Relaxed surfaces of TaHf2Ge2 (P4/mbm)

Miller indices refer to the conventional cell with roughly a = 7.0 Å, c = 3.8 Å. A slab's termination, or an adsorbate's site, needn't be the most stable one. Unless it was free, the lattice is the bulk crystal's, which may come from another functional.

A (211) slab (40 Ge, 40 Hf and 20 Ta atoms), relaxed in r2SCAN:
100
Lattice="10.1786 0 0 -4.6989 14.733 0 0 0 26.9096" pbc="T T F"
Ta 0.572 0.186 7.977
Ge 6.077 10.329 8.248
Ge 3.349 3.002 8.274
Ge 7.283 6.766 8.278
Ge -0.153 14.123 8.251
Ge 8.395 1.556 8.531
Hf -0.219 6.304 8.481
Hf 2.526 13.701 8.466
Ge 0.927 8.932 8.651
Hf -2.433 12.67 8.716
Hf 5.015 5.335 8.755
Hf 3.262 10.372 8.811
Ge 4.944 12.587 8.802
Hf 0.524 2.976 8.862
Ta 7.963 4.196 8.902
Ge 2.211 5.164 8.861
Ta 0.584 11.569 8.907
Hf 5.603 1.841 9.192
Hf -1.84 9.191 9.202
Ta 2.642 0.842 9.732
Ta 5.59 8.276 9.89
Hf 2.577 7.255 10.542
Hf 5.318 14.598 10.672
Ge 7.254 0.299 10.805
Ge 6.121 3.918 10.8
Ge -0.179 7.668 10.81
Ge -1.321 11.279 10.79
Hf 7.686 6.282 11.033
Ta 3.123 12.356 11.037
Hf 0.236 13.652 11.022
Hf 3.317 3.751 11.102
Ta 0.4 4.999 11.055
Hf 6.036 11.134 11.09
Ge 3.774 9.708 11.311
Ge 1.041 2.346 11.368
Ge 4.874 6.102 11.376
Ge -2.538 13.45 11.397
Hf 8.41 2.717 11.491
Hf 0.962 10.084 11.484
Ta 5.484 1.762 12.29
Ta -1.975 9.117 12.268
Hf 2.583 0.761 13.081
Ge -1.348 4.793 13.135
Hf 5.309 8.126 13.066
Ge 1.379 12.159 13.13
Ge -0.21 1.12 13.226
Ge 2.526 8.473 13.183
Hf 0.234 7.103 13.389
Hf 2.974 14.469 13.4
Hf 6.026 4.633 13.521
Ta 3.13 5.868 13.455
Hf -1.413 12 13.509
Ta 5.87 13.234 13.455
Ge 3.734 3.263 13.726
Ge 6.47 10.616 13.683
Hf 0.951 3.609 13.844
Ge 7.609 6.942 13.775
Hf 3.678 10.975 13.828
Ge 0.182 14.31 13.78
Ta 8.235 2.619 14.642
Ta 0.776 9.974 14.62
Hf 5.298 1.651 15.425
Hf -2.15 9.019 15.419
Ge 1.386 5.634 15.534
Ge 5.219 9.39 15.542
Ge 4.099 13.019 15.512
Ge 2.486 2.028 15.599
Hf 0.224 0.602 15.819
Hf 2.943 7.985 15.807
Hf -1.426 5.453 15.877
Ta 5.86 6.737 15.854
Hf 1.325 12.817 15.888
Ta -1.562 14.112 15.872
Ge 7.581 0.457 16.12
Ge 6.439 4.068 16.1
Ge 0.139 7.818 16.11
Ge -0.993 11.437 16.104
Hf -3.757 11.871 16.238
Hf 3.684 4.481 16.368
Ta 0.671 3.46 17.02
Ta 3.618 10.893 17.178
Hf 8.101 2.545 17.708
Hf 0.657 9.894 17.717
Ta 5.677 0.167 18.003
Ge 4.05 6.571 18.049
Ta -1.703 7.54 18.007
Hf 5.736 8.759 18.047
Hf 2.998 1.364 18.098
Ge -3.382 13.882 18.107
Hf 1.245 6.401 18.155
Hf 3.995 13.799 18.194
Ge 5.333 2.804 18.259
Hf 6.479 5.432 18.428
Ge -2.135 10.18 18.379
Hf -0.965 12.768 18.443
Ge -1.023 4.97 18.631
Ge 2.911 8.734 18.635
Ge 0.184 1.407 18.661
Ge 1.714 12.346 18.658
Ta 5.689 11.549 18.933

A (211) slab (20 Ge, 20 Hf and 10 Ta atoms), relaxed in r2SCAN with the first 17 atoms held:
50
Lattice="7.8595 0 0 -3.5482 9.5401 0 0 0 26.1304" pbc="T T F"
Ta 2.537 6.79 11.485
Hf 4.476 4.41 12.264
Ge 5.106 1.661 12.417
Ge -1.485 8.871 12.365
Hf 3.641 9.529 12.631
Ta -0.506 3.152 12.676
Hf -0.34 6.315 12.72
Ge 1.743 4.642 12.934
Ge 4.786 6.972 12.987
Hf 2.372 1.894 13.087
Ta 0.763 9.053 13.867
Hf 2.702 6.673 14.646
Ge 0.289 1.595 14.747
Ge 3.332 3.924 14.799
Hf 5.415 2.252 15.013
Ta 5.58 5.415 15.058
Hf -2.115 8.578 15.102
Ge 2.132 4.345 7.484
Ge 5.069 6.727 7.5
Hf -3.308 9.401 7.707
Ge 5.25 0.011 7.87
Hf 3.112 1.715 8.047
Hf -0.663 5.088 7.97
Ge 0.478 2.531 8.099
Ta -0.649 8.311 8.136
Hf 2.417 6.864 8.424
Ta 4.248 4.611 9.108
Hf 6.24 2.152 9.772
Ge 0.275 6.627 10.005
Ge 3.268 8.966 10.035
Ta 1.267 0.891 10.279
Hf 1.418 4.06 10.332
Hf -2.484 7.284 10.256
Ge 3.527 2.415 10.55
Ge -1.329 4.712 10.595
Hf 0.603 9.187 10.708
Ge 0.008 6.893 15.32
Ge 2.996 9.216 15.35
Hf 0.576 4.166 15.465
Ta 2.467 1.869 16.408
Hf 0.869 8.958 16.95
Ta 3.922 7.576 17.245
Ge 6.418 3.799 17.327
Hf 3.752 4.604 17.3
Hf -0.393 1.196 17.416
Ge 1.595 6.254 17.608
Hf -1.256 6.452 17.656
Ge 4.728 1.943 17.853
Ge -1.782 9.115 17.871
Ta 1.128 3.578 18.156

A (201) slab (20 Ge, 20 Hf and 10 Ta atoms), relaxed in r2SCAN:
50
Lattice="6.9158 0 0 0 10.1786 0 0 0 26.4733" pbc="T T F"
Ge 4.467 3.422 7.364
Ge 5.906 8.511 7.364
Hf 4.587 0.588 7.903
Hf 5.786 5.677 7.903
Ta 6.871 3.049 8.462
Ta 3.503 8.138 8.462
Ge 2.504 2.226 8.632
Hf 2.238 4.959 8.582
Ge 0.954 7.315 8.632
Hf 1.22 10.049 8.582
Ge 6.027 1.06 10.051
Ge 4.346 6.149 10.051
Hf 4.591 3.314 10.322
Hf 5.782 8.404 10.322
Ta 3.453 0.37 10.644
Ta 0.004 5.459 10.644
Hf 1.239 2.59 11.104
Hf 2.219 7.679 11.104
Ge 2.55 4.902 11.366
Ge 0.908 9.992 11.366
Ge 6.018 3.743 12.563
Ge 4.356 8.833 12.563
Hf 5.735 0.94 12.852
Hf 4.639 6.029 12.852
Ta 3.458 3.13 13.237
Ta 0 8.219 13.237
Hf 2.277 0.231 13.621
Hf 1.181 5.321 13.621
Ge 0.898 2.517 13.911
Ge 2.56 7.606 13.911
Ge 4.365 1.358 15.108
Ge 6.008 6.447 15.108
Hf 5.677 3.671 15.369
Hf 4.696 8.76 15.369
Ta 6.911 0.801 15.83
Ta 3.462 5.891 15.83
Hf 2.325 2.946 16.151
Hf 1.133 8.035 16.151
Ge 2.569 0.111 16.422
Ge 0.888 5.2 16.422
Ge 4.412 4.035 17.841
Ge 5.962 9.124 17.841
Hf 4.678 1.301 17.891
Hf 5.696 6.39 17.891
Ta 0.045 3.211 18.012
Ta 3.413 8.3 18.012
Hf 1.129 0.583 18.57
Hf 2.329 5.673 18.57
Ge 2.448 2.839 19.109
Ge 1.009 7.928 19.109

A (221) slab (24 Ge, 24 Hf and 12 Ta atoms), relaxed in r2SCAN:
60
Lattice="9.7804 0 0 4.8902 8.9269 0 0 0 27.2735" pbc="T T F"
Ge 12.277 6.764 7.407
Hf 13.891 8.924 7.847
Hf 2.539 4.267 8.292
Ge 3.762 1.738 8.436
Ge 1.186 1.805 8.352
Ta 4.845 6.357 8.691
Ta 9.924 6.64 8.756
Ge 7.421 5.52 9.034
Hf 7.192 8.246 8.974
Ge 7.272 1.211 9.467
Hf 9.055 3.28 9.617
Hf 5.597 3.36 9.612
Hf 12.261 7.446 10.208
Ta 4.858 0.279 10.388
Ta 9.78 0.444 10.572
Ge 3.724 4.935 10.642
Ge 10.931 4.94 10.554
Hf 2.443 2.426 10.928
Ge 7.34 4.238 11.586
Hf 5.671 6.465 11.624
Hf 9.007 6.458 11.596
Ge 7.35 8.735 11.565
Hf 7.341 1.599 12.199
Ta 4.894 3.574 12.619
Ta 9.783 3.551 12.583
Ge 13.496 8.038 12.64
Ge 10.93 8.054 12.622
Hf 12.2 5.563 13.04
Hf 0.764 0.664 13.616
Ge 2.441 2.929 13.558
Hf 4.126 0.671 13.658
Ge 7.34 7.333 13.715
Hf 7.36 4.699 14.234
Ge 6.065 2.224 14.634
Ge 8.631 2.208 14.652
Ta 4.886 6.688 14.654
Ta 9.778 6.711 14.69
Hf 12.219 8.663 15.075
Hf 4.11 3.797 15.649
Ge 2.43 1.527 15.709
Hf 10.553 3.804 15.678
Ge 12.221 6.024 15.687
Hf 7.337 7.836 16.345
Ge 6.056 5.327 16.631
Ta 4.891 0.891 16.701
Ge 8.63 5.322 16.719
Ta 9.813 1.056 16.886
Hf 7.299 2.817 17.065
Hf 4.183 6.902 17.662
Hf 10.506 6.982 17.656
Ge 7.399 0.124 17.807
Ge 12.139 4.742 18.239
Hf 2.588 2.016 18.299
Ta 9.637 3.622 18.517
Ta 4.935 3.905 18.582
Ge 6.018 8.524 18.838
Ge 8.594 8.457 18.922
Hf 7.241 5.996 18.981
Hf 5.67 1.338 19.427
Ge 7.284 3.498 19.866

A (111) slab (32 Ge, 32 Hf and 16 Ta atoms), relaxed in r2SCAN:
80
Lattice="9.7804 0 0 0 12.3057 0 0 0 26.8713" pbc="T T F"
Ge 1.192 10.382 7.506
Ge 3.698 10.382 7.506
Hf 2.445 0.512 8.095
Ge 2.445 3.3 8.134
Hf 7.335 6.896 8.156
Ge 7.335 9.546 8.207
Hf 5.602 11.519 9.02
Hf 9.069 11.519 9.02
Hf 0.714 5.289 9.081
Hf 4.176 5.289 9.081
Ta 4.947 8.59 9.1
Ta 9.723 8.59 9.1
Ge 7.335 1.467 9.184
Ta 0.072 2.433 9.169
Ta 4.819 2.433 9.169
Ge 2.445 7.523 9.228
Hf 7.335 4.09 9.971
Hf 2.445 10.155 10.076
Ge 1.168 0.365 10.508
Ge 3.722 0.365 10.508
Ge 6.046 6.542 10.504
Ge 8.625 6.542 10.504
Hf 2.445 2.872 10.932
Hf 7.335 9.011 10.968
Ge 2.445 5.563 11.207
Ge 7.335 11.708 11.2
Hf 5.662 1.488 11.931
Hf 9.009 1.488 11.931
Ta 4.893 4.533 11.922
Ta 9.778 4.533 11.922
Hf 0.774 7.629 11.973
Hf 4.116 7.629 11.973
Ta 0.005 10.697 11.952
Ta 4.885 10.697 11.952
Ge 7.335 3.618 12.62
Ge 2.445 9.752 12.685
Hf 2.445 0.116 13.015
Hf 7.335 6.277 12.998
Ge 1.165 2.587 13.425
Ge 3.726 2.587 13.425
Ge 6.055 8.744 13.446
Ge 8.616 8.744 13.446
Hf 2.445 5.054 13.874
Hf 7.335 11.215 13.856
Ge 7.335 1.579 14.186
Ge 2.445 7.713 14.252
Ta 4.895 0.634 14.919
Ta 9.775 0.634 14.919
Hf 5.664 3.702 14.898
Hf 9.006 3.702 14.898
Ta 0.003 6.798 14.95
Ta 4.887 6.798 14.95
Hf 0.772 9.843 14.94
Hf 4.118 9.843 14.94
Ge 7.335 5.768 15.664
Ge 2.445 11.928 15.671
Hf 2.445 2.32 15.904
Hf 7.335 8.459 15.939
Ge 1.156 4.789 16.367
Ge 3.734 4.789 16.367
Ge 6.059 10.966 16.363
Ge 8.612 10.966 16.363
Hf 7.335 1.176 16.795
Hf 2.445 7.241 16.9
Ge 7.335 3.808 17.643
Ta 4.962 8.898 17.703
Ta 9.709 8.898 17.703
Ge 2.445 9.864 17.687
Ta 0.057 2.741 17.772
Ta 4.833 2.741 17.772
Hf 5.604 6.042 17.791
Hf 9.066 6.042 17.791
Hf 0.711 12.117 17.851
Hf 4.179 12.117 17.851
Ge 2.445 1.785 18.664
Hf 2.445 4.435 18.715
Ge 7.335 8.031 18.737
Hf 7.335 10.819 18.776
Ge 6.082 0.949 19.365
Ge 8.588 0.949 19.365
